Relaxed structures from a DFT study of interstitial H in amorphous In-Ga-Zn oxide (In:Ga:Zn = 2:1:3)

They can include metastable forms and reference structures, such as a clean host or a free molecule. Learned potentials proposed many of the starting structures, and made any amorphous part.

A periodic cell (Ga12HIn24O90Zn36, charge +1), relaxed in r2SCAN:
163
Lattice="12.5641 0 0 0 12.5641 0 0 0 12.5641" pbc="T T T"
In 9.719 1.573 0.117
O 8.525 10.214 0.084
Zn 5.443 7.052 0.195
O 2.755 2.032 0.27
O 3.727 4.925 0.424
O 0.843 6.926 0.422
O 10.297 5.598 0.501
Zn 4.115 9.815 0.498
O 0.587 0.316 0.75
In 0.271 8.905 0.703
O 5.743 2.282 0.808
O 6.556 5.571 0.784
O 3.92 11.931 0.761
Ga 0.897 2.161 0.868
Zn 2.615 6.402 0.864
O 3.882 7.923 0.953
O 11.506 2.52 1.101
Zn 1.95 11.601 1.109
O 8.629 3.142 1.159
O 6.947 8.235 1.513
Ga 11.593 12.285 1.567
In 5.206 4.175 1.681
O 11.639 10.415 1.685
O 9.786 0.248 1.827
Zn 8.826 11.141 1.816
O 6.934 11.762 1.877
Zn 6.582 1.167 2.085
Ga 10.497 6.086 2.264
O 11.287 7.797 2.294
Zn 6.525 9.859 2.463
O 1.507 8.78 2.664
O 4.568 9.971 2.699
Zn 4.163 11.97 2.683
O 1.133 2.662 2.788
Zn 11.766 3.327 2.857
O 2.368 6.061 2.853
In 7.102 6.596 2.883
Ga 8.445 3.572 2.994
O 8.92 5.567 2.961
O 11.921 5.245 3.073
O 5.058 6.308 3.087
In 3.688 7.873 3.082
Ga 10.873 9.414 3.091
O 2.212 11.831 3.057
In 0.556 6.952 3.183
O 6.709 4.216 3.254
O 9.118 9.864 3.287
O 11.855 0.276 3.447
O 7.852 1.712 3.449
Zn 2.202 4.22 3.413
O 4.058 3.529 3.497
Zn 9.908 1.173 3.578
O 5.274 0.596 3.686
O 10.116 3.105 3.91
In 1.158 0.845 4.169
In 1.55 10.107 4.264
Ga 4.519 2.057 4.535
Zn 5.297 4.866 4.462
O 11.87 9.995 4.543
O 6.756 10.487 4.509
In 7.344 12.515 4.506
O 7.102 7.791 4.694
Zn 4.803 10.229 4.658
O 3.313 8.916 4.949
Ga 8.338 9.165 4.896
O 9.408 12.5 4.995
O 9.888 7.905 5.053
Zn 11.22 11.788 5.1
O 0.294 7.401 5.209
O 2.881 1.553 5.297
O 1.615 4.848 5.386
O 1.301 11.642 5.598
O 7.881 5.303 5.704
O 0.036 2.247 5.83
O 5.736 2.587 5.806
Zn 10.855 3.236 5.79
Ga 9.382 6.349 5.913
Zn 11.516 8.608 5.934
Ga 0.14 5.787 6.015
O 4.962 5.732 6.057
Zn 1.774 3.003 6.205
O 10.915 5.267 6.302
In 7.576 3.437 6.384
O 4.446 11.095 6.381
Zn 3.172 5.553 6.536
O 7.24 0.078 6.601
In 6.519 6.945 6.637
O 8.453 10 6.583
Zn 3.02 12.51 6.621
O 9.399 2.566 6.876
Zn 9.343 0.492 6.969
O 11.29 12.347 6.998
In 6.54 10.723 7.097
In 3.679 9.198 7.165
Zn 6.034 1.292 7.341
O 8.562 7.242 7.378
O 1.601 9.303 7.384
O 2.883 3.865 7.545
O 5.723 8.77 7.484
Zn 12.349 1.368 7.628
In 0.316 11.032 7.556
O 11.421 9.378 7.687
O 0.443 6.206 7.833
O 1.547 0.214 7.864
O 3.198 7.083 7.898
O 4.332 0.806 8.043
O 6.9 2.811 8.31
Ga 1.449 7.681 8.253
In 9.35 9.13 8.253
O 12.197 3.639 8.583
O 6.266 6.009 8.702
In 4.053 2.662 8.845
In 11.123 5.488 8.775
O 9.105 0.751 8.933
Zn 1.438 4.295 8.864
O 9.135 4.821 9.023
O 6.383 11.308 9.178
In 9.037 2.753 9.304
O 3.84 10.007 9.252
H 10.086 11.531 9.258
O 10.393 7.488 9.395
Zn 6.506 4.274 9.528
In 8.168 6.694 9.453
Zn 4.564 12.045 9.522
O 12.331 1.111 9.637
In 4.223 6.188 9.592
Zn 1.712 0.78 9.675
O 7.783 8.746 9.731
O 9.624 10.802 9.714
Zn 11.841 8.919 9.752
O 0.236 10.763 9.774
O 2.265 2.609 9.889
Zn 7.961 12.178 9.908
O 1.154 8.169 10.008
In 5.78 9.269 9.957
O 4.651 4.152 10.14
O 2.283 5.469 10.243
Zn 12.159 2.846 10.402
In 2.139 10.138 10.454
O 2.89 12.207 10.698
Zn 11.961 12.22 10.725
O 5.025 1.259 10.837
O 11.76 5.585 10.797
O 5.071 7.504 10.894
O 7.466 3.433 11.021
O 10.271 2.88 11.106
Zn 0.875 6.495 11.107
Zn 10.527 6.997 11.508
In 2.806 3.775 11.564
O 8.473 6.748 11.559
O 7.741 0.568 11.743
Ga 6.497 1.994 11.708
O 11.305 8.837 11.729
Zn 10.158 10.427 11.706
O 5.617 10.166 11.869
O 0.698 3.472 12.033
Ga 3.72 0.688 12.068
O 10.79 12.242 12.149
Zn 11.495 4.248 12.404
Zn 7.919 8.419 12.39
In 8.31 4.818 12.506
O 1.937 10.005 12.529
Zn 6.886 11.436 12.454

A periodic cell (Ga12HIn24O90Zn36, charge +1), relaxed in HSE06:
163
Lattice="12.5641 0 0 0 12.5641 0 0 0 12.5641" pbc="T T T"
In 9.736 1.578 0.116
O 8.536 10.204 0.093
Zn 5.434 7.053 0.208
O 2.745 2.029 0.254
O 3.709 4.895 0.45
O 0.86 6.947 0.422
O 10.273 5.595 0.493
Zn 4.111 9.817 0.501
In 0.28 8.911 0.697
O 0.584 0.326 0.769
O 5.76 2.283 0.815
O 6.544 5.564 0.784
O 3.91 11.937 0.756
Ga 0.892 2.166 0.867
Zn 2.621 6.398 0.889
O 3.88 7.926 0.973
O 11.507 2.527 1.093
O 8.635 3.143 1.147
Zn 1.948 11.61 1.101
O 6.948 8.226 1.54
Ga 11.598 12.285 1.573
In 5.215 4.161 1.674
O 11.644 10.416 1.677
O 9.8 0.251 1.815
Zn 8.833 11.144 1.825
O 6.942 11.751 1.876
Zn 6.581 1.152 2.091
Ga 10.49 6.086 2.25
O 11.279 7.795 2.295
Zn 6.522 9.859 2.483
O 1.491 8.783 2.668
O 4.567 9.974 2.714
Zn 4.159 11.966 2.677
O 1.133 2.66 2.789
Zn 11.765 3.331 2.848
O 8.909 5.568 2.937
O 2.359 6.076 2.871
In 7.099 6.593 2.898
Ga 8.442 3.57 2.98
O 11.924 5.251 3.031
O 5.059 6.333 3.102
In 3.68 7.881 3.09
Ga 10.88 9.414 3.082
O 2.209 11.831 3.056
O 6.709 4.22 3.241
In 0.546 6.957 3.179
O 9.13 9.862 3.294
Zn 2.209 4.224 3.411
O 11.859 0.278 3.452
O 7.85 1.702 3.45
O 4.066 3.529 3.498
Zn 9.896 1.171 3.574
O 5.27 0.593 3.688
O 10.111 3.105 3.897
In 1.162 0.836 4.156
In 1.551 10.113 4.251
Zn 5.289 4.879 4.449
Ga 4.525 2.057 4.533
O 11.873 9.991 4.532
O 6.765 10.493 4.509
In 7.34 12.519 4.524
O 7.112 7.785 4.701
Zn 4.817 10.209 4.678
O 3.303 8.923 4.944
Ga 8.344 9.16 4.9
O 9.399 12.504 4.994
O 9.881 7.899 5.067
Zn 11.215 11.784 5.092
O 0.284 7.388 5.196
O 2.879 1.553 5.283
O 1.614 4.852 5.398
O 1.292 11.636 5.584
O 7.889 5.295 5.707
O 0.028 2.246 5.847
O 5.757 2.571 5.794
Zn 10.844 3.247 5.788
Ga 9.382 6.344 5.922
Zn 11.516 8.606 5.921
Ga 0.142 5.792 6.028
O 4.981 5.712 6.07
Zn 1.769 3.007 6.192
O 10.92 5.27 6.292
In 7.572 3.446 6.39
O 4.447 11.089 6.395
O 7.226 0.057 6.605
Zn 3.188 5.547 6.552
In 6.523 6.943 6.639
O 8.442 9.984 6.59
Zn 3.022 12.508 6.609
O 9.385 2.571 6.865
Zn 9.342 0.502 6.965
O 11.289 12.309 6.997
In 6.543 10.707 7.112
In 3.68 9.203 7.174
Zn 6.042 1.296 7.343
O 8.557 7.227 7.381
O 5.709 8.765 7.437
O 1.614 9.299 7.388
O 2.873 3.86 7.549
In 0.319 11.008 7.548
Zn 12.361 1.315 7.599
O 11.42 9.366 7.684
O 0.431 6.235 7.834
O 1.556 0.173 7.858
O 3.203 7.076 7.916
O 4.335 0.831 8.053
In 9.348 9.117 8.244
O 6.91 2.82 8.304
Ga 1.461 7.683 8.261
O 12.205 3.692 8.609
O 6.271 6.012 8.716
In 4.036 2.673 8.845
In 11.124 5.503 8.802
O 9.103 0.768 8.929
Zn 1.448 4.316 8.877
O 9.145 4.826 9.047
O 6.381 11.302 9.178
H 10.07 11.517 9.227
In 9.033 2.763 9.309
O 3.843 9.989 9.266
O 10.381 7.492 9.396
Zn 6.501 4.267 9.531
In 8.164 6.699 9.455
Zn 4.572 12.056 9.524
O 12.344 1.118 9.604
In 4.234 6.192 9.604
Zn 1.723 0.784 9.653
O 7.758 8.743 9.675
O 9.626 10.795 9.701
Zn 11.841 8.924 9.752
O 0.242 10.767 9.763
O 2.27 2.612 9.897
Zn 7.968 12.184 9.901
O 1.156 8.182 10.004
In 5.779 9.272 9.981
O 4.642 4.155 10.124
O 2.299 5.478 10.262
Zn 12.161 2.841 10.387
In 2.135 10.149 10.447
O 2.892 12.209 10.689
Zn 11.931 12.231 10.677
O 11.763 5.612 10.811
O 5.033 1.252 10.855
O 5.075 7.502 10.899
O 7.463 3.434 11.03
O 10.276 2.862 11.096
Zn 0.882 6.512 11.109
Zn 10.518 7.006 11.509
In 2.794 3.776 11.57
O 8.46 6.756 11.559
O 7.742 0.562 11.739
Ga 6.506 1.988 11.716
O 11.312 8.843 11.732
Zn 10.163 10.434 11.715
O 5.62 10.161 11.878
O 0.693 3.469 12.029
Ga 3.715 0.689 12.061
O 10.798 12.252 12.133
Zn 11.484 4.251 12.391
Zn 7.936 8.406 12.445
In 8.294 4.824 12.512
O 1.933 10.012 12.515
Zn 6.897 11.426 12.464

A periodic cell (Ga12HIn24O90Zn36, charge +1), relaxed in r2SCAN:
163
Lattice="12.5641 0 0 0 12.5641 0 0 0 12.5641" pbc="T T T"
In 9.733 1.56 0.088
O 8.565 10.203 0.138
O 2.76 2.031 0.296
O 3.717 4.869 0.461
O 10.285 5.612 0.509
O 0.875 6.928 0.457
Zn 5.513 7.089 0.514
Zn 4.103 9.833 0.477
In 0.3 8.915 0.716
O 3.951 11.918 0.743
O 0.635 0.33 0.832
O 5.76 2.234 0.793
O 6.572 5.512 0.789
Ga 0.887 2.165 0.883
Zn 2.636 6.365 0.881
O 3.866 7.932 0.93
O 11.503 2.524 1.114
Zn 1.968 11.595 1.135
O 8.632 3.128 1.154
O 6.997 8.19 1.524
Ga 11.586 12.302 1.473
In 5.241 4.114 1.67
O 11.626 10.43 1.65
O 9.793 0.247 1.818
Zn 8.833 11.152 1.848
O 6.926 11.735 1.875
Zn 6.619 1.136 2.073
Ga 10.517 6.094 2.268
O 11.3 7.808 2.304
Zn 6.568 9.832 2.474
O 1.531 8.797 2.675
O 4.612 9.954 2.7
Zn 4.215 11.963 2.668
O 1.147 2.683 2.797
Zn 11.773 3.332 2.864
O 2.399 6.079 2.88
Ga 8.462 3.565 2.986
O 8.963 5.554 3.005
In 7.164 6.582 2.971
O 11.949 5.25 3.06
O 5.095 6.372 3.065
In 3.68 7.906 3.088
Ga 10.875 9.436 3.073
O 2.27 11.822 3.078
In 0.573 6.963 3.178
O 6.729 4.241 3.28
O 9.116 9.862 3.31
O 11.871 0.279 3.429
O 7.863 1.72 3.445
Zn 2.217 4.228 3.405
O 4.084 3.544 3.504
Zn 9.944 1.167 3.567
O 5.296 0.602 3.695
O 10.124 3.102 3.916
In 1.176 0.848 4.139
In 1.56 10.117 4.287
Zn 5.273 4.914 4.447
Ga 4.541 2.064 4.544
O 11.886 10.002 4.523
In 7.359 12.549 4.54
O 6.77 10.517 4.563
O 7.103 7.827 4.734
Zn 4.818 10.242 4.661
Ga 8.363 9.187 4.945
O 3.331 8.933 4.962
O 9.418 12.498 4.983
O 9.885 7.912 5.059
Zn 11.243 11.801 5.07
O 0.303 7.415 5.201
O 2.894 1.571 5.295
O 1.628 4.866 5.393
O 1.317 11.665 5.607
O 7.883 5.336 5.75
O 0.056 2.277 5.813
O 5.763 2.593 5.812
Zn 10.875 3.251 5.79
Zn 11.512 8.621 5.924
Ga 0.144 5.807 6.015
Ga 9.395 6.373 5.951
O 4.962 5.763 6.067
Zn 1.794 3.019 6.199
In 7.624 3.425 6.328
O 10.924 5.28 6.295
O 4.457 11.102 6.394
Zn 3.163 5.56 6.522
O 7.288 0.121 6.643
O 8.464 10.022 6.637
Zn 3.009 12.521 6.627
In 6.527 6.967 6.67
O 9.428 2.546 6.867
Zn 9.389 0.473 6.989
O 11.313 12.359 6.959
In 6.548 10.761 7.084
In 3.688 9.217 7.179
Zn 6.068 1.339 7.382
O 8.563 7.304 7.393
O 1.618 9.32 7.359
O 5.727 8.791 7.541
Zn 12.389 1.385 7.578
O 2.869 3.881 7.583
In 0.318 11.044 7.559
O 11.434 9.368 7.669
O 0.448 6.234 7.831
O 1.567 0.245 7.897
O 3.18 7.096 7.904
O 4.365 0.787 8.019
O 7.004 2.828 8.29
Ga 1.42 7.727 8.254
In 9.38 9.246 8.354
O 12.184 3.676 8.609
In 11.162 5.525 8.804
O 6.256 6.034 8.794
In 3.921 2.562 8.886
Zn 1.412 4.287 8.891
O 9.255 0.75 9.011
O 9.178 4.835 8.979
O 6.406 11.339 9.18
In 9.059 2.775 9.284
O 3.826 9.987 9.309
In 8.266 6.692 9.419
O 10.396 7.519 9.429
O 12.194 1.105 9.545
Zn 6.473 4.23 9.503
In 4.144 6.09 9.507
Zn 4.557 12.066 9.526
O 0.19 10.82 9.716
Zn 1.491 0.669 9.79
O 7.743 8.711 9.82
Zn 11.827 9.016 9.793
O 9.701 10.773 9.839
O 2.157 2.55 9.935
In 5.786 9.346 9.915
Zn 8.114 12.045 9.903
O 1.153 8.193 10.016
Zn 10.99 12.288 9.984
O 4.609 4.1 10.095
O 2.265 5.468 10.277
Zn 12.143 2.804 10.404
In 2.049 10.211 10.451
H 6.034 6.912 10.69
O 2.875 12.227 10.692
O 4.996 1.26 10.819
O 11.769 5.619 10.828
O 5.196 7.336 10.938
O 7.448 3.413 11.003
O 10.254 2.944 11.118
Zn 0.867 6.543 11.13
O 8.433 6.717 11.544
Zn 10.526 7.019 11.541
In 2.775 3.754 11.583
O 7.729 0.525 11.715
Ga 6.504 1.95 11.679
O 11.34 8.821 11.771
Zn 10.235 10.462 11.79
O 5.686 10.046 11.901
O 0.68 3.463 12.042
O 10.813 12.339 12.039
Ga 3.702 0.691 12.07
Zn 7.927 8.453 12.315
Zn 11.486 4.255 12.401
Zn 6.924 11.398 12.445
In 8.322 4.787 12.482
O 1.969 10.011 12.537

A periodic cell (Ga12HIn24O90Zn36, charge +1), relaxed in HSE06:
163
Lattice="12.5641 0 0 0 12.5641 0 0 0 12.5641" pbc="T T T"
In 9.75 1.568 0.091
O 8.577 10.186 0.148
O 2.747 2.02 0.277
O 3.692 4.838 0.489
O 10.261 5.613 0.492
O 0.889 6.949 0.454
Zn 4.101 9.836 0.477
Zn 5.504 7.088 0.553
In 0.305 8.92 0.708
O 3.938 11.922 0.737
O 0.621 0.334 0.834
O 5.775 2.232 0.799
O 6.55 5.5 0.769
Ga 0.879 2.166 0.879
Zn 2.641 6.365 0.904
O 3.861 7.938 0.953
O 11.502 2.529 1.107
O 8.638 3.134 1.141
Zn 1.96 11.604 1.123
Ga 11.588 12.3 1.486
O 6.993 8.178 1.569
O 11.632 10.429 1.65
In 5.247 4.098 1.657
O 9.802 0.25 1.812
Zn 8.842 11.153 1.853
O 6.936 11.721 1.875
Zn 6.616 1.117 2.079
Ga 10.512 6.093 2.246
O 11.293 7.805 2.303
Zn 6.563 9.835 2.512
O 1.515 8.799 2.681
O 4.607 9.96 2.718
Zn 4.203 11.961 2.662
O 1.148 2.679 2.793
Zn 11.772 3.337 2.855
O 2.39 6.094 2.897
Ga 8.457 3.563 2.971
O 11.953 5.257 3.014
O 8.954 5.558 2.972
In 7.163 6.577 3.006
O 5.098 6.404 3.073
In 3.668 7.918 3.097
Ga 10.883 9.433 3.069
O 2.259 11.825 3.073
In 0.562 6.967 3.177
O 6.728 4.252 3.259
O 9.128 9.861 3.318
O 11.875 0.282 3.433
O 7.857 1.714 3.445
Zn 2.224 4.23 3.397
O 4.092 3.543 3.501
Zn 9.932 1.168 3.564
O 5.291 0.597 3.695
O 10.118 3.105 3.9
In 1.178 0.842 4.13
In 1.558 10.125 4.274
Zn 5.259 4.928 4.427
Ga 4.548 2.064 4.54
O 11.888 9.997 4.516
O 6.776 10.526 4.568
In 7.357 12.556 4.558
O 7.114 7.826 4.744
Zn 4.825 10.232 4.682
O 3.318 8.943 4.959
Ga 8.375 9.181 4.951
O 9.412 12.504 4.983
O 9.884 7.907 5.07
Zn 11.24 11.799 5.065
O 0.293 7.4 5.191
O 2.894 1.572 5.278
O 1.632 4.87 5.404
O 1.311 11.661 5.593
O 7.892 5.328 5.735
O 0.048 2.278 5.82
O 5.788 2.576 5.796
Zn 10.862 3.26 5.785
Zn 11.516 8.619 5.917
Ga 0.149 5.808 6.027
Ga 9.398 6.367 5.956
O 4.981 5.75 6.07
Zn 1.79 3.022 6.184
In 7.617 3.44 6.342
O 10.93 5.282 6.283
O 4.458 11.097 6.41
Zn 3.182 5.55 6.543
O 7.277 0.099 6.647
O 8.459 10.007 6.641
Zn 3.014 12.523 6.617
In 6.53 6.967 6.67
O 9.412 2.555 6.856
Zn 9.392 0.485 6.986
O 11.314 12.329 6.958
In 6.551 10.743 7.091
In 3.688 9.22 7.187
Zn 6.077 1.342 7.379
O 8.558 7.281 7.388
O 1.632 9.312 7.366
O 5.713 8.786 7.495
Zn 12.399 1.343 7.553
O 2.859 3.87 7.586
In 0.325 11.027 7.556
O 11.435 9.363 7.67
O 0.437 6.255 7.833
O 1.572 0.219 7.884
O 3.188 7.082 7.925
O 4.371 0.814 8.027
O 7.008 2.839 8.287
Ga 1.435 7.723 8.261
In 9.383 9.243 8.348
O 12.19 3.715 8.63
In 11.163 5.536 8.827
O 6.259 6.034 8.811
In 3.903 2.571 8.889
Zn 1.422 4.301 8.903
O 9.248 0.773 9.009
O 9.187 4.843 9.008
O 6.404 11.332 9.174
In 9.052 2.789 9.292
O 3.837 9.963 9.319
In 8.261 6.702 9.415
O 10.386 7.521 9.426
O 12.2 1.103 9.52
Zn 6.466 4.226 9.512
In 4.156 6.096 9.529
Zn 4.567 12.078 9.522
O 7.728 8.714 9.728
O 0.222 10.817 9.702
Zn 1.495 0.658 9.771
Zn 11.836 9.027 9.791
O 9.704 10.775 9.825
O 2.159 2.548 9.943
In 5.795 9.352 9.93
Zn 8.116 12.052 9.895
O 1.159 8.197 10.013
Zn 10.973 12.314 9.981
O 4.598 4.1 10.084
O 2.282 5.471 10.295
Zn 12.145 2.794 10.388
In 2.062 10.205 10.445
H 6.039 6.924 10.713
O 2.882 12.219 10.681
O 5.002 1.256 10.834
O 11.773 5.64 10.836
O 5.199 7.342 10.943
O 7.447 3.412 11.012
O 10.26 2.929 11.109
Zn 0.876 6.554 11.132
O 8.415 6.736 11.543
Zn 10.522 7.03 11.53
In 2.76 3.751 11.59
O 7.725 0.515 11.711
Ga 6.511 1.941 11.686
O 11.347 8.83 11.77
Zn 10.23 10.469 11.776
O 5.684 10.044 11.901
O 0.674 3.458 12.038
O 10.801 12.35 12.031
Ga 3.696 0.687 12.058
Zn 11.473 4.257 12.382
Zn 7.954 8.422 12.416
In 8.305 4.798 12.486
O 1.963 10.014 12.525
Zn 6.935 11.382 12.456

A periodic cell (Ga12HIn24O90Zn36, charge +1), relaxed in r2SCAN:
163
Lattice="12.5641 0 0 0 12.5641 0 0 0 12.5641" pbc="T T T"
In 9.742 1.548 0.092
Zn 5.526 7.053 0.189
O 8.594 10.241 0.197
O 2.762 2.075 0.315
O 3.782 4.926 0.408
Zn 4.011 9.803 0.446
O 0.909 6.939 0.48
O 10.257 5.583 0.624
O 5.773 2.271 0.832
O 6.621 5.531 0.807
In 0.313 8.915 0.763
O 3.914 11.943 0.817
O 0.651 0.349 0.866
Ga 0.897 2.185 0.908
Zn 2.695 6.411 0.872
O 3.957 7.922 0.997
O 11.506 2.51 1.142
O 8.646 3.108 1.138
Zn 1.954 11.594 1.175
O 7.011 8.142 1.329
Ga 11.596 12.315 1.483
In 5.262 4.173 1.671
O 11.665 10.449 1.679
O 9.796 0.223 1.832
O 6.899 11.678 1.872
Zn 6.385 9.793 1.972
Zn 8.803 11.129 1.955
Zn 6.449 1.01 2.069
Ga 10.586 6.166 2.296
O 11.386 7.864 2.346
O 1.595 8.798 2.709
O 1.15 2.684 2.832
O 4.641 9.935 2.767
Zn 4.166 11.898 2.752
Zn 11.766 3.355 2.866
O 2.459 6.045 2.869
In 7.167 6.652 2.854
Ga 8.393 3.291 2.96
O 11.989 5.263 3.067
O 5.143 6.3 3.112
In 3.751 7.865 3.121
Ga 10.923 9.487 3.125
O 2.237 11.786 3.123
In 0.656 6.959 3.184
O 6.91 4.324 3.275
O 7.796 1.575 3.367
Zn 2.264 4.204 3.418
O 9.13 5.992 3.368
O 9.166 9.877 3.41
O 11.876 0.257 3.465
O 4.157 3.502 3.471
Zn 10.008 1.114 3.579
O 5.278 0.54 3.75
O 10.063 3.085 3.877
In 1.181 0.828 4.169
Zn 5.362 4.825 4.441
In 1.609 10.076 4.365
Ga 4.56 2.038 4.561
O 11.928 10.005 4.59
In 7.368 12.555 4.637
O 7.111 7.842 4.716
Zn 4.933 10.161 4.706
O 6.814 10.558 4.846
O 3.4 8.889 4.997
Ga 8.349 9.235 5.044
O 9.439 12.544 5.037
Zn 11.245 11.784 5.138
Ga 9.483 6.197 5.23
O 0.333 7.422 5.194
O 2.911 1.579 5.31
O 9.851 7.983 5.324
O 1.644 4.858 5.38
O 1.347 11.665 5.649
O 0.053 2.24 5.82
O 5.849 2.605 5.76
Zn 10.889 3.219 5.78
O 7.96 5.431 5.93
O 10.936 5.226 5.998
Ga 0.141 5.791 5.969
Zn 11.562 8.604 5.99
O 4.943 5.621 6.057
Zn 1.781 3.014 6.191
In 7.663 3.501 6.417
O 4.455 11.105 6.421
Zn 3.149 5.549 6.568
In 6.448 6.886 6.564
O 7.319 0.186 6.735
Zn 3.034 12.513 6.659
O 8.541 10.127 6.755
O 9.451 2.57 6.892
Zn 9.399 0.497 7.048
O 11.32 12.343 7.022
In 6.557 10.811 7.141
In 3.72 9.224 7.22
O 1.649 9.321 7.349
Zn 6.06 1.403 7.399
O 5.76 8.788 7.548
Zn 12.401 1.374 7.598
O 2.808 3.865 7.593
O 8.159 7.691 7.636
In 0.373 11.058 7.594
O 11.537 9.378 7.734
O 0.366 6.273 7.791
H 7.474 8.36 7.844
O 1.59 0.276 7.932
O 3.178 7.079 7.905
O 4.38 0.818 8.051
Ga 1.422 7.718 8.233
O 7.016 2.857 8.319
In 9.514 9.343 8.42
O 12.122 3.759 8.642
O 6.216 5.996 8.731
In 3.857 2.578 8.906
Zn 1.374 4.323 8.9
In 11.11 5.607 8.851
O 9.132 4.911 8.971
O 9.275 0.805 9.067
In 9.066 2.839 9.313
O 3.829 10.061 9.313
O 6.409 11.319 9.251
O 10.34 7.571 9.416
Zn 6.415 4.239 9.52
In 8.107 6.714 9.527
O 12.192 1.157 9.562
In 4.186 6.177 9.61
Zn 4.571 12.09 9.568
Zn 1.477 0.673 9.838
Zn 11.885 9.025 9.843
O 0.216 10.859 9.758
O 9.711 10.827 9.904
Zn 8.106 12.082 9.887
O 2.103 2.57 9.965
O 1.168 8.197 10.003
Zn 11.004 12.33 10.009
O 4.566 4.1 10.116
O 7.716 8.755 10.113
In 5.712 9.309 10.055
O 2.243 5.48 10.267
Zn 12.143 2.856 10.424
In 2.07 10.22 10.463
O 2.865 12.247 10.743
O 5.002 1.242 10.879
O 11.74 5.682 10.881
O 4.995 7.506 10.924
O 7.426 3.428 11.005
Zn 0.882 6.558 11.148
O 10.242 3.007 11.16
In 2.768 3.789 11.588
O 8.536 6.658 11.569
Zn 10.506 7.057 11.569
O 7.768 0.584 11.73
Ga 6.498 1.972 11.71
O 11.358 8.838 11.797
Zn 10.259 10.492 11.851
O 5.662 10.15 12.019
Ga 3.69 0.7 12.125
O 0.67 3.505 12.082
Zn 7.933 8.522 12.131
O 10.857 12.365 12.06
Zn 11.484 4.285 12.444
Zn 7.007 11.458 12.401
In 8.342 4.758 12.46
O 1.979 10.005 12.554

A periodic cell (Ga12HIn24O90Zn36, charge +1), relaxed in HSE06:
163
Lattice="12.5641 0 0 0 12.5641 0 0 0 12.5641" pbc="T T T"
In 9.752 1.548 0.089
Zn 5.513 7.058 0.205
O 8.599 10.23 0.195
O 2.747 2.063 0.295
O 3.753 4.888 0.442
Zn 3.982 9.8 0.448
O 0.928 6.96 0.478
O 10.236 5.569 0.634
O 5.791 2.267 0.842
O 6.602 5.522 0.804
In 0.316 8.918 0.754
O 3.896 11.947 0.814
O 0.634 0.352 0.858
Ga 0.888 2.185 0.903
Zn 2.703 6.407 0.897
O 3.952 7.925 1.024
O 11.504 2.508 1.134
O 8.645 3.099 1.126
Zn 1.943 11.607 1.167
O 7.007 8.131 1.334
Ga 11.595 12.313 1.487
In 5.268 4.156 1.663
O 11.677 10.45 1.674
O 9.803 0.218 1.823
Zn 6.358 9.789 1.948
O 6.904 11.666 1.863
Zn 8.805 11.12 1.953
Zn 6.451 0.992 2.08
Ga 10.585 6.171 2.291
O 11.388 7.865 2.342
O 1.584 8.804 2.711
Zn 4.158 11.901 2.746
O 1.152 2.682 2.825
O 4.637 9.942 2.784
Ga 8.386 3.271 2.947
Zn 11.765 3.364 2.852
O 2.455 6.063 2.89
In 7.168 6.662 2.862
O 11.999 5.273 3.03
O 5.152 6.332 3.129
In 3.746 7.874 3.134
Ga 10.936 9.489 3.116
O 2.229 11.797 3.118
In 0.652 6.967 3.18
O 6.922 4.331 3.258
O 7.796 1.561 3.373
Zn 2.272 4.208 3.41
O 9.132 6.033 3.368
O 9.185 9.879 3.417
O 11.881 0.26 3.465
O 4.171 3.509 3.473
Zn 10.005 1.107 3.573
O 5.273 0.542 3.751
O 10.058 3.08 3.853
In 1.182 0.827 4.162
In 1.614 10.089 4.346
Zn 5.365 4.845 4.427
Ga 4.571 2.044 4.561
O 11.937 10.003 4.578
O 7.123 7.848 4.717
Zn 4.949 10.151 4.72
In 7.371 12.561 4.66
O 6.825 10.571 4.853
O 3.391 8.902 4.993
Ga 8.355 9.239 5.044
O 9.438 12.549 5.039
Zn 11.246 11.782 5.132
Ga 9.486 6.204 5.228
O 0.332 7.41 5.181
O 2.914 1.583 5.294
O 1.65 4.862 5.389
O 9.843 7.986 5.36
O 1.344 11.661 5.635
O 0.05 2.24 5.825
O 5.875 2.597 5.751
Zn 10.878 3.225 5.769
O 7.968 5.44 5.937
O 10.947 5.224 5.954
Ga 0.146 5.792 5.973
Zn 11.573 8.601 5.973
O 4.972 5.615 6.066
Zn 1.781 3.018 6.175
In 7.659 3.525 6.434
O 4.459 11.099 6.435
Zn 3.174 5.54 6.578
In 6.458 6.9 6.556
Zn 3.042 12.515 6.646
O 7.311 0.169 6.745
O 8.533 10.119 6.76
O 9.435 2.581 6.875
Zn 9.403 0.511 7.042
O 11.324 12.314 7.02
In 6.558 10.797 7.146
In 3.723 9.226 7.225
Zn 6.075 1.411 7.398
O 1.667 9.316 7.362
O 5.749 8.782 7.5
Zn 12.414 1.332 7.573
O 2.8 3.858 7.595
In 0.384 11.041 7.588
O 8.135 7.706 7.667
O 11.551 9.37 7.726
O 0.347 6.294 7.787
O 1.599 0.249 7.921
O 3.179 7.065 7.92
H 7.447 8.36 7.891
O 4.39 0.847 8.06
Ga 1.43 7.713 8.237
O 7.023 2.872 8.32
In 9.537 9.334 8.386
O 12.129 3.797 8.667
O 6.22 5.999 8.764
In 3.84 2.587 8.905
Zn 1.384 4.333 8.909
In 11.115 5.619 8.885
O 9.146 4.916 8.988
O 9.269 0.824 9.063
O 6.407 11.302 9.25
In 9.059 2.85 9.324
O 3.836 10.042 9.326
O 10.331 7.581 9.41
O 12.198 1.151 9.536
Zn 6.406 4.235 9.535
In 8.108 6.715 9.536
In 4.191 6.177 9.621
Zn 4.582 12.1 9.562
O 0.239 10.854 9.742
Zn 1.481 0.664 9.82
Zn 11.892 9.032 9.847
O 9.71 10.813 9.872
Zn 8.11 12.08 9.87
O 2.106 2.565 9.97
O 1.17 8.199 9.999
Zn 10.985 12.348 9.998
O 4.552 4.097 10.107
O 7.672 8.733 10.14
In 5.695 9.309 10.096
O 2.254 5.478 10.284
Zn 12.143 2.841 10.41
In 2.075 10.218 10.453
O 2.872 12.239 10.73
O 5.011 1.233 10.899
O 11.74 5.704 10.899
O 4.961 7.507 10.941
O 7.424 3.427 11.019
O 10.248 2.987 11.15
Zn 0.89 6.565 11.153
In 2.755 3.783 11.593
O 8.539 6.644 11.57
Zn 10.5 7.063 11.577
O 7.768 0.576 11.721
Ga 6.506 1.964 11.721
O 11.361 8.844 11.799
Zn 10.249 10.496 11.83
O 5.653 10.144 12.049
O 10.841 12.37 12.044
Ga 3.683 0.694 12.113
O 0.663 3.498 12.078
Zn 7.925 8.513 12.139
Zn 11.469 4.281 12.432
Zn 7.017 11.452 12.406
In 8.323 4.76 12.475
O 1.968 10.011 12.539
